Relaxed structures: F-43m GaSb(100) on Pm-3m KMnF3(100)

2 cells of GaSb(100) on 1 of KMnF3(100), with [001] along [011]; the film is strained by −3.9% and −3.9% in the plane and +3.8% along its normal. The learned potential PET-MAD placed the film on the substrate, for up to three pairs of terminations. DFT then relaxed up to 6 Å on each side of the interface, with the rest of the substrate held and the rest of the film rigid, and the same atoms of each slab alone.

The interface (30 F, 16 Ga, 10 K, 10 Mn and 16 Sb atoms), relaxed in r2SCAN+rVV10:
82
Lattice="5.8731 0 0 0 5.8731 0 0 0 57.6" pbc="T T F"
F 5.864 0.002 7.265
F 2.938 2.936 7.267
K 2.943 0.005 7.478
K 0 2.938 7.48
Mn 2.935 2.936 9.213
Mn 5.872 5.872 9.212
F 1.47 1.468 9.269
F 4.404 1.468 9.272
F 1.469 4.408 9.266
F 4.406 4.405 9.27
F 0.002 0 11.203
F 2.935 2.936 11.205
K 2.934 0.001 11.256
K 5.871 2.937 11.258
Mn 0 0 13.179
F 1.468 1.468 13.179
F 4.405 1.468 13.179
Mn 2.937 2.937 13.179
F 1.468 4.405 13.179
F 4.405 4.405 13.179
F 0 0 15.256
K 2.937 0 15.256
K 0 2.937 15.256
F 2.937 2.937 15.256
Mn 0 0 17.332
F 1.468 1.468 17.332
F 4.405 1.468 17.332
Mn 2.937 2.937 17.332
F 1.468 4.405 17.332
F 4.405 4.405 17.332
F 0 0 19.408
K 2.937 0 19.408
K 0 2.937 19.408
F 2.937 2.937 19.408
F 1.471 1.455 21.319
F 4.409 1.472 21.377
Mn 0.01 0.008 21.489
Mn 2.927 2.914 21.5
F 1.483 4.414 21.527
F 4.417 4.38 21.546
K 3.035 0.015 23.365
K 0.009 2.902 23.385
F 5.801 0.323 23.557
F 2.747 2.56 23.566
F 1.537 4.593 24.936
F 4.385 4.246 25.034
Mn 2.737 3.059 25.595
Mn 5.784 5.604 25.552
F 4.167 1.242 25.752
F 0.739 2.247 25.951
Ga 5.258 1.868 27.393
Sb 3.412 3.441 28.283
Sb 0.836 5.767 28.252
Ga 2.107 1.696 29.774
Ga 5.029 4.698 29.941
Sb 0.595 3.108 31.419
Sb 3.5 0.254 31.455
Ga 4.992 1.674 33.015
Ga 2.055 4.611 33.015
Sb 0.587 0.206 34.6
Sb 3.524 3.143 34.6
Ga 2.055 1.674 36.186
Ga 4.992 4.611 36.186
Sb 3.524 0.206 37.772
Sb 0.587 3.143 37.772
Ga 4.992 1.674 39.357
Ga 2.055 4.611 39.357
Sb 0.587 0.206 40.943
Sb 3.524 3.143 40.943
Ga 2.055 1.674 42.529
Ga 4.992 4.611 42.529
Sb 3.524 0.206 44.115
Sb 0.587 3.143 44.115
Ga 4.992 1.674 45.7
Ga 2.055 4.611 45.7
Sb 0.598 0.194 47.275
Sb 3.513 3.154 47.277
Ga 2.056 1.673 48.902
Ga 4.991 4.612 48.906
Sb 3.805 0.489 50.557
Sb 0.323 2.875 50.554
Ga 2.057 4.624 50.723

The strained slab of F-43m GaSb(100) alone (16 Ga and 16 Sb atoms), relaxed in r2SCAN+rVV10:
32
Lattice="5.8731 0 0 0 5.8731 0 0 0 35.84" pbc="T T F"
Ga 4.886 1.585 6.623
Sb 3.137 3.336 6.71
Sb 0.762 5.709 6.71
Ga 1.948 1.587 8.386
Ga 4.885 4.523 8.387
Sb 3.426 0.127 9.991
Sb 0.473 3.047 9.992
Ga 4.888 1.585 11.567
Ga 1.951 4.522 11.567
Sb 0.483 0.117 13.152
Sb 3.42 3.054 13.152
Ga 1.951 1.585 14.738
Ga 4.888 4.522 14.738
Sb 3.42 0.117 16.324
Sb 0.483 3.054 16.324
Ga 4.888 1.585 17.909
Ga 1.951 4.522 17.909
Sb 0.483 0.117 19.495
Sb 3.42 3.054 19.495
Ga 1.951 1.585 21.081
Ga 4.888 4.522 21.081
Sb 3.42 0.117 22.666
Sb 0.483 3.054 22.666
Ga 4.888 1.585 24.252
Ga 1.951 4.522 24.252
Sb 0.494 0.105 25.827
Sb 3.409 3.065 25.829
Ga 1.952 1.584 27.454
Ga 4.887 4.523 27.458
Sb 3.701 0.4 29.109
Sb 0.219 2.786 29.106
Ga 1.953 4.535 29.275

The interface (30 F, 16 Ga, 10 K, 10 Mn and 16 Sb atoms), relaxed in r2SCAN+rVV10:
82
Lattice="5.8731 0 0 0 5.8731 0 0 0 57.6" pbc="T T F"
F 1.468 1.473 7.006
F 4.406 1.469 7.004
F 1.464 4.411 7.005
F 4.401 4.406 7.005
Mn 5.871 0.001 7.057
Mn 2.934 2.937 7.057
K 2.941 0.003 8.944
K 0 2.944 8.947
F 5.87 0 9.015
F 2.935 2.936 9.016
Mn 5.872 -0.001 10.99
F 1.467 1.47 10.986
F 4.403 1.468 10.986
Mn 2.934 2.935 10.99
F 1.468 4.409 10.985
F 4.407 4.403 10.986
F 0 0 12.957
K 2.937 0 12.957
K 0 2.937 12.957
F 2.937 2.937 12.957
Mn 0 0 15.034
F 1.468 1.468 15.034
F 4.405 1.468 15.034
Mn 2.937 2.937 15.034
F 1.468 4.405 15.034
F 4.405 4.405 15.034
F 0 0 17.11
K 2.937 0 17.11
K 0 2.937 17.11
F 2.937 2.937 17.11
Mn 0 0 19.187
F 1.468 1.468 19.187
F 4.405 1.468 19.187
Mn 2.937 2.937 19.187
F 1.468 4.405 19.187
F 4.405 4.405 19.187
K 2.937 0.002 21.246
K 0 2.935 21.247
F 0.001 0.014 21.267
F 2.934 2.921 21.267
Mn -0.001 0.001 23.348
F 1.485 1.489 23.349
F 4.389 1.491 23.329
F 1.49 4.39 23.298
F 4.383 4.388 23.305
Mn 2.937 2.938 23.367
K 2.941 0.002 25.255
K 0.004 2.959 25.256
F 5.857 5.819 25.325
F 2.938 2.951 25.588
Ga 2.951 2.958 27.71
Sb 4.695 1.227 28.329
Sb 1.224 4.698 28.341
Ga 2.967 0.02 29.977
Ga 0.026 2.955 29.976
Sb 1.508 1.5 31.562
Sb 4.424 4.415 31.564
Ga 0.028 0.022 33.135
Ga 2.965 2.958 33.135
Sb 4.433 1.49 34.721
Sb 1.496 4.427 34.721
Ga 2.965 0.022 36.306
Ga 0.028 2.958 36.306
Sb 1.496 1.49 37.892
Sb 4.433 4.427 37.892
Ga 0.028 0.022 39.478
Ga 2.965 2.958 39.478
Sb 4.433 1.49 41.063
Sb 1.496 4.427 41.063
Ga 2.965 0.022 42.649
Ga 0.028 2.958 42.649
Sb 1.496 1.49 44.235
Sb 4.433 4.427 44.235
Ga 0.028 0.022 45.821
Ga 2.965 2.958 45.821
Sb 4.444 1.478 47.396
Sb 1.486 4.439 47.397
Ga 2.964 0.023 49.026
Ga 0.029 2.957 49.023
Sb 1.778 1.773 50.678
Sb 4.169 4.159 50.674
Ga 0.03 0.035 50.843

The interface (30 F, 16 Ga, 10 K, 10 Mn and 16 Sb atoms), relaxed in r2SCAN+rVV10:
82
Lattice="5.8731 0 0 0 5.8731 0 0 0 60.48" pbc="T T F"
F 5.864 0.002 7.03
F 2.938 2.936 7.032
K 2.943 0.005 7.243
K 0 2.938 7.245
F 1.47 1.468 9.034
F 4.404 1.468 9.037
Mn 2.935 2.936 8.978
F 1.469 4.408 9.031
F 4.406 4.405 9.035
Mn 5.872 5.872 8.977
F 0.002 0 10.968
K 2.934 0.001 11.021
F 2.935 2.936 10.97
K 5.871 2.937 11.023
Mn 0 0 12.944
F 1.468 1.468 12.944
F 4.405 1.468 12.944
Mn 2.937 2.937 12.944
F 1.468 4.405 12.944
F 4.405 4.405 12.944
F 0 0 15.021
K 2.937 0 15.021
K 0 2.937 15.021
F 2.937 2.937 15.021
Mn 0 0 17.097
F 1.468 1.468 17.097
F 4.405 1.468 17.097
Mn 2.937 2.937 17.097
F 1.468 4.405 17.097
F 4.405 4.405 17.097
F 0 0 19.173
K 2.937 0 19.173
K 0 2.937 19.173
F 2.937 2.937 19.173
F 1.457 4.407 21.093
Mn 5.868 0 21.221
F 1.461 1.471 21.205
Mn 2.924 2.946 21.236
F 4.393 4.413 21.198
F 4.398 1.475 21.272
K 0.004 2.976 23.269
F 2.773 3.102 23.284
F 0.132 5.722 23.255
K 2.888 5.859 23.269
F 4.388 1.476 24.841
F 1.429 1.499 25.2
F 4.369 4.428 25.224
Mn 5.851 0.01 25.28
Mn 2.898 2.962 25.312
F 1.444 4.426 25.425
Sb 3.923 1.827 27.7
Ga 2.09 1.358 29.413
Ga 4.388 3.651 29.424
Sb 0.353 2.549 30.926
Sb 3.194 5.395 30.923
Ga 4.792 0.952 32.469
Ga 1.835 3.912 32.564
Sb 3.309 2.436 34.094
Sb 0.372 5.373 34.094
Ga 1.841 0.968 35.68
Ga 4.777 3.904 35.68
Sb 0.372 2.436 37.266
Sb 3.309 5.373 37.266
Ga 4.777 0.968 38.851
Ga 1.841 3.904 38.851
Sb 3.309 2.436 40.437
Sb 0.372 5.373 40.437
Ga 1.841 0.968 42.023
Ga 4.777 3.904 42.023
Sb 0.372 2.436 43.609
Sb 3.309 5.373 43.609
Ga 4.777 0.968 45.194
Ga 1.841 3.904 45.194
Sb 3.309 2.436 46.78
Sb 0.372 5.373 46.78
Ga 1.855 0.987 48.375
Ga 4.761 3.888 48.374
Sb 0.38 2.446 49.989
Sb 3.317 5.38 49.986
Ga 5.157 0.604 51.498
Ga 1.482 4.285 51.5
Sb 0.358 5.361 53.512

The strained slab of F-43m GaSb(100) alone (16 Ga and 16 Sb atoms), relaxed in r2SCAN+rVV10:
32
Lattice="5.8731 0 0 0 5.8731 0 0 0 40.32" pbc="T T F"
Sb 3.249 2.487 7.102
Ga 2.207 1.33 9.111
Ga 4.403 3.525 9.116
Sb 0.366 2.424 10.632
Sb 3.313 5.373 10.631
Ga 4.785 0.954 12.236
Ga 1.828 3.911 12.225
Sb 3.307 2.432 13.814
Sb 0.37 5.369 13.814
Ga 1.838 0.964 15.4
Ga 4.775 3.9 15.4
Sb 0.37 2.432 16.986
Sb 3.307 5.369 16.986
Ga 4.775 0.964 18.571
Ga 1.838 3.9 18.571
Sb 3.307 2.432 20.157
Sb 0.37 5.369 20.157
Ga 1.838 0.964 21.743
Ga 4.775 3.9 21.743
Sb 0.37 2.432 23.328
Sb 3.307 5.369 23.328
Ga 4.775 0.964 24.914
Ga 1.838 3.9 24.914
Sb 3.307 2.432 26.5
Sb 0.37 5.369 26.5
Ga 1.852 0.983 28.095
Ga 4.758 3.883 28.094
Sb 0.377 2.442 29.709
Sb 3.315 5.376 29.705
Ga 5.154 0.6 31.218
Ga 1.48 4.281 31.22
Sb 0.356 5.357 33.231
